Relaxed point defects in FePd5 (Cmmm)

Each is one defect in a periodic cell, named by the atoms that it adds and removes. Nearby atoms may have rearranged, and its site needn't be the most stable one. Unless it was free, the lattice is the bulk crystal's, which may come from another functional.

One Fe vacancy (Fe11Pd60, net moment 59 μB), relaxed in r2SCAN:
71
Lattice="-5.8135 -5.7546 7.8419 5.8135 -5.7546 7.8419 -23.2539 0 15.6839" pbc="T T T"
Pd -1.935 -1.86 3.917
Pd -1.941 -3.872 5.887
Pd 1.941 -3.872 5.887
Pd -3.876 -1.881 5.881
Fe -1.955 -5.755 7.842
Fe 1.955 -5.755 7.842
Pd -3.883 -3.901 7.842
Pd 0 -3.902 7.842
Pd -9.687 -1.859 7.842
Fe -11.627 0 7.842
Pd -7.743 -5.755 9.795
Pd -3.884 -5.755 9.795
Pd 0 -5.755 9.81
Pd -9.686 -3.872 9.796
Pd -5.813 -3.872 9.797
Pd -11.627 -1.883 9.805
Fe -9.67 -5.755 11.742
Fe -5.813 -5.755 11.744
Fe -1.957 -5.755 11.742
Pd -3.879 -7.614 11.759
Pd 0 -7.613 11.764
Pd -11.627 -3.896 11.764
Pd -7.748 -3.895 11.759
Pd -13.562 -1.86 11.767
Pd 0 -9.627 13.729
Pd -5.813 -7.638 13.721
Pd -1.937 -7.635 13.723
Pd -11.627 -5.755 13.728
Pd -7.749 -5.755 13.718
Pd -3.878 -5.755 13.718
Pd -13.564 -3.874 13.723
Pd -9.69 -3.874 13.723
Pd -15.499 -1.882 13.729
Pd -1.93 -9.656 15.684
Pd -11.627 -7.626 15.684
Pd -7.753 -7.613 15.684
Fe -13.566 -5.755 15.684
Fe -9.688 -5.755 15.684
Pd -15.501 -3.896 15.684
Pd -11.627 -3.884 15.684
Pd -21.324 -1.854 15.684
Pd -7.755 -9.627 17.638
Pd -13.564 -7.635 17.645
Pd -9.69 -7.635 17.645
Pd -19.376 -5.755 17.649
Pd -15.505 -5.755 17.649
Pd -11.627 -5.755 17.64
Pd -21.317 -3.874 17.645
Pd -17.44 -3.872 17.647
Pd -23.254 -1.883 17.639
Pd -9.692 -9.649 19.601
Pd -15.506 -7.614 19.609
Pd -11.627 -7.613 19.604
Fe -21.297 -5.755 19.626
Fe -17.44 -5.755 19.624
Fe -13.584 -5.755 19.626
Pd -23.254 -3.896 19.604
Pd -19.375 -3.895 19.609
Pd -11.627 -9.626 21.563
Pd -17.44 -7.637 21.571
Pd -13.568 -7.637 21.571
Pd -23.254 -5.755 21.558
Pd -19.37 -5.755 21.572
Pd -15.511 -5.755 21.572
Pd -13.567 -9.65 23.526
Pd -23.254 -7.607 23.526
Pd -19.371 -7.608 23.526
Pd -19.378 -9.629 25.487
Pd -25.195 -7.637 25.48
Pd -21.313 -7.637 25.48
Pd -21.319 -9.649 27.451
